Relaxed point defects in SiS2 (I-42d)

Each is one defect in a periodic cell, named by the atoms that it adds and removes. Nearby atoms may have rearranged, and its site needn't be the most stable one. Unless it was free, the lattice is the bulk crystal's, which may come from another functional.

Ta in place of one Si atom (S32Si15Ta, charge +1), loosely relaxed in r2SCAN:
48
Lattice="-11.111 0 0 0 -11.111 0 -5.5555 -5.5555 8.6937" pbc="T T T"
Si -5.545 -11.115 0.016
S -4.337 -9.735 1.099
S -9.803 -9.626 1.143
S -6.756 -6.959 1.079
S -1.196 -6.968 1.061
S -9.911 -4.194 1.083
S -4.35 -4.175 1.093
S -1.298 -1.515 1.145
S -6.759 -1.396 1.087
Si -11.083 -8.25 2.23
Si -5.537 -8.324 2.174
Si -11.134 -2.893 2.233
Si -5.56 -2.791 2.178
S -9.766 -12.7 3.224
S -12.434 -9.545 3.244
S -4.122 -7.127 3.242
S -4.17 -12.701 3.279
S -6.921 -9.519 3.283
S -9.693 -7.058 3.297
S -12.529 -4.075 3.305
S -6.963 -3.987 3.258
Si -13.854 -8.352 4.318
Si -8.35 -2.764 4.323
Si -8.318 -8.318 4.357
Si -2.789 -2.806 4.355
S -12.674 -12.543 5.432
S -7.146 -12.493 5.405
S -9.543 -9.703 5.425
S -3.956 -9.74 5.394
S -12.586 -6.973 5.362
S -7.13 -6.902 5.437
S -3.968 -4.229 5.441
S -9.612 -4.134 5.381
Si -13.771 -5.584 6.437
Si -8.421 -5.534 6.442
Si -13.871 -11.127 6.501
Si -8.345 -11.103 6.508
S -7.016 -15.379 7.509
S -15.125 -6.867 7.542
S -12.48 -15.471 7.599
S -15.271 -12.329 7.582
S -9.711 -12.318 7.604
S -12.493 -9.917 7.593
S -6.932 -9.907 7.583
S -9.704 -6.754 7.609
Si -11.107 -11.115 8.691
Si -5.553 -11.125 8.661
Ta -16.647 -5.58 8.685

Ta in place of one Si atom (S32Si15Ta, charge -1, atomic moments summing to 1.3 μB), relaxed in r2SCAN:
48
Lattice="-11.111 0 0 0 -11.111 0 -5.5555 -5.5555 8.6937" pbc="T T T"
Si -5.557 -11.109 0.011
Ta -0.002 -11.112 0.003
S -4.359 -9.742 1.136
S -9.739 -9.51 1.091
S -6.755 -6.957 1.079
S -1.181 -6.926 1.098
S -9.942 -4.187 1.106
S -4.36 -4.166 1.091
S -1.378 -1.587 1.112
S -6.756 -1.387 1.114
Si -10.994 -8.256 2.182
Si -5.542 -8.321 2.197
Si -11.235 -2.851 2.187
Si -5.569 -2.787 2.197
S -9.799 -12.691 3.178
S -12.42 -9.536 3.177
S -4.114 -7.125 3.237
S -6.987 -3.981 3.249
S -4.181 -12.741 3.326
S -6.928 -9.477 3.331
S -9.712 -7.013 3.371
S -12.513 -4.09 3.377
Si -13.802 -8.348 4.284
Si -8.413 -2.758 4.291
Si -8.322 -8.248 4.395
Si -13.91 -2.861 4.403
S -12.571 -6.955 5.314
S -9.643 -4.148 5.321
S -12.688 -12.551 5.449
S -7.187 -12.487 5.368
S -9.542 -9.679 5.435
S -3.924 -9.739 5.35
S -7.134 -6.874 5.51
S -3.977 -4.253 5.509
Si -13.88 -11.12 6.49
Si -8.345 -11.093 6.491
Si -13.808 -5.676 6.508
Si -8.401 -5.435 6.503
S -12.474 -15.485 7.585
S -7.138 -15.292 7.588
S -15.287 -12.302 7.567
S -9.711 -12.303 7.607
S -12.5 -9.913 7.595
S -6.932 -9.905 7.558
S -15.064 -6.923 7.596
S -9.734 -6.724 7.588
Si -11.113 -11.11 8.692
Si -5.562 -11.107 8.677

Ta in place of one Si atom (S32Si15Ta, charge -3, atomic moments summing to 1.2 μB), relaxed in r2SCAN:
48
Lattice="-11.111 0 0 0 -11.111 0 -5.5555 -5.5555 8.6937" pbc="T T T"
Si -5.549 -5.478 0.029
S -1.169 -6.956 0.942
S -1.151 -1.491 0.92
S -4.413 -9.667 1.038
S -9.795 -9.608 1.032
S -6.787 -6.903 1.054
S -9.917 -4.329 1.137
S -4.32 -4.149 1.143
S -6.691 -1.358 1.226
Si -11.053 -8.309 2.069
Si -5.594 -8.3 2.146
Si -11.192 -2.822 2.103
Si -5.427 -2.683 2.29
S -9.673 -12.721 3.1
S -12.52 -9.526 3.056
S -3.998 -12.613 3.227
S -4.16 -7.115 3.174
S -6.968 -9.465 3.297
S -9.789 -7.079 3.326
S -6.845 -3.939 3.329
S -12.458 -3.897 3.379
Si -2.709 -8.318 4.223
Si -8.382 -2.789 4.29
Si -8.382 -8.264 4.37
Si -13.864 -13.859 4.674
S -12.637 -6.91 5.229
S -12.497 -12.182 5.304
S -9.65 -4.189 5.259
S -7.19 -12.511 5.416
S -9.564 -9.719 5.417
S -3.91 -9.655 5.367
S -7.201 -6.901 5.49
S -4.539 -4.948 6.049
Si -8.338 -11.091 6.5
Si -13.759 -11.003 6.457
Si -8.441 -5.431 6.525
Si -13.964 -5.982 6.706
S -15.198 -12.285 7.433
S -12.583 -15.606 7.541
S -6.886 -9.901 7.512
S -9.713 -12.259 7.644
S -9.809 -6.746 7.552
S -7.294 -15.33 7.698
S -12.492 -9.79 7.705
S -14.731 -7.366 8.024
Ta -5.279 -5.586 8.249
Si -5.489 -11.137 8.588
Si -11.158 -5.556 8.685

Ta in place of one Si atom (S32Si15Ta, charge -2, atomic moments summing to 0.7 μB), loosely relaxed in r2SCAN:
48
Lattice="-11.111 0 0 0 -11.111 0 -5.5555 -5.5555 8.6937" pbc="T T T"
Si -5.585 -11.112 0.008
Si -5.551 -5.478 0.025
S -1.143 -1.504 0.903
S -4.387 -9.675 1.047
S -1.174 -6.965 0.964
S -9.778 -9.588 1.078
S -6.781 -6.909 1.052
S -9.906 -4.32 1.121
S -4.321 -4.151 1.137
S -6.696 -1.361 1.209
Si -11.074 -8.296 2.116
Si -5.576 -8.293 2.142
Si -11.17 -2.843 2.122
Si -5.439 -2.698 2.283
S -9.677 -12.722 3.112
S -12.506 -9.526 3.113
S -4.016 -12.613 3.215
S -4.155 -7.098 3.183
S -6.946 -9.484 3.275
S -9.768 -7.073 3.301
S -6.85 -3.953 3.331
S -12.464 -3.933 3.346
Si -2.733 -8.311 4.246
Si -8.369 -8.29 4.341
Si -8.373 -2.792 4.293
Si -13.872 -13.874 4.624
S -12.523 -12.213 5.296
S -12.65 -6.895 5.251
S -9.654 -4.188 5.273
S -7.185 -12.509 5.409
S -9.559 -9.721 5.396
S -3.928 -9.647 5.387
S -7.21 -6.903 5.462
S -4.528 -4.9 6.095
Si -8.342 -11.094 6.492
Si -13.772 -11.018 6.452
Si -8.472 -5.48 6.497
Si -13.924 -5.918 6.707
S -15.208 -12.293 7.438
S -6.896 -9.914 7.526
S -12.554 -15.576 7.561
S -7.241 -15.341 7.6
S -9.727 -12.257 7.623
S -9.799 -6.768 7.573
S -12.493 -9.803 7.679
S -14.787 -7.29 8.017
Ta -16.422 -5.545 8.319
Si -5.494 -11.145 8.593

Ta in place of one Si atom (S32Si15Ta, atomic moments summing to 0.7 μB), loosely relaxed in r2SCAN:
48
Lattice="-11.111 0 0 0 -11.111 0 -5.5555 -5.5555 8.6937" pbc="T T T"
Si -5.544 -11.116 0.015
S -4.334 -9.739 1.111
S -6.751 -6.961 1.077
S -1.189 -6.948 1.07
S -9.92 -4.2 1.085
S -4.354 -4.174 1.089
S -6.76 -1.396 1.094
S -9.785 -9.632 1.202
S -1.313 -1.516 1.191
Si -11.054 -8.253 2.213
Si -5.534 -8.328 2.181
Si -11.161 -2.882 2.217
Si -5.563 -2.791 2.183
S -9.761 -12.711 3.213
S -12.44 -9.528 3.231
S -4.127 -7.127 3.247
S -4.17 -12.717 3.288
S -6.915 -9.511 3.297
S -9.701 -7.041 3.328
S -12.508 -4.088 3.339
S -6.958 -3.994 3.26
Si -13.841 -8.345 4.317
Si -8.365 -2.774 4.316
Si -8.324 -8.302 4.358
Si -13.891 -2.824 4.36
S -12.573 -6.963 5.333
S -12.675 -12.537 5.429
S -7.157 -12.49 5.389
S -9.542 -9.706 5.421
S -3.946 -9.745 5.385
S -9.622 -4.152 5.351
S -7.142 -6.908 5.451
S -3.956 -4.227 5.453
Si -13.874 -11.13 6.498
Si -8.34 -11.1 6.499
Si -13.779 -5.614 6.458
Si -8.41 -5.508 6.461
S -7.023 -15.357 7.47
S -15.142 -6.883 7.481
S -12.466 -15.48 7.593
S -15.274 -12.333 7.576
S -9.708 -12.314 7.601
S -12.495 -9.916 7.592
S -6.93 -9.902 7.572
S -9.715 -6.749 7.604
Si -11.108 -11.116 8.686
Si -5.553 -11.122 8.659
Ta -16.653 -5.573 8.685
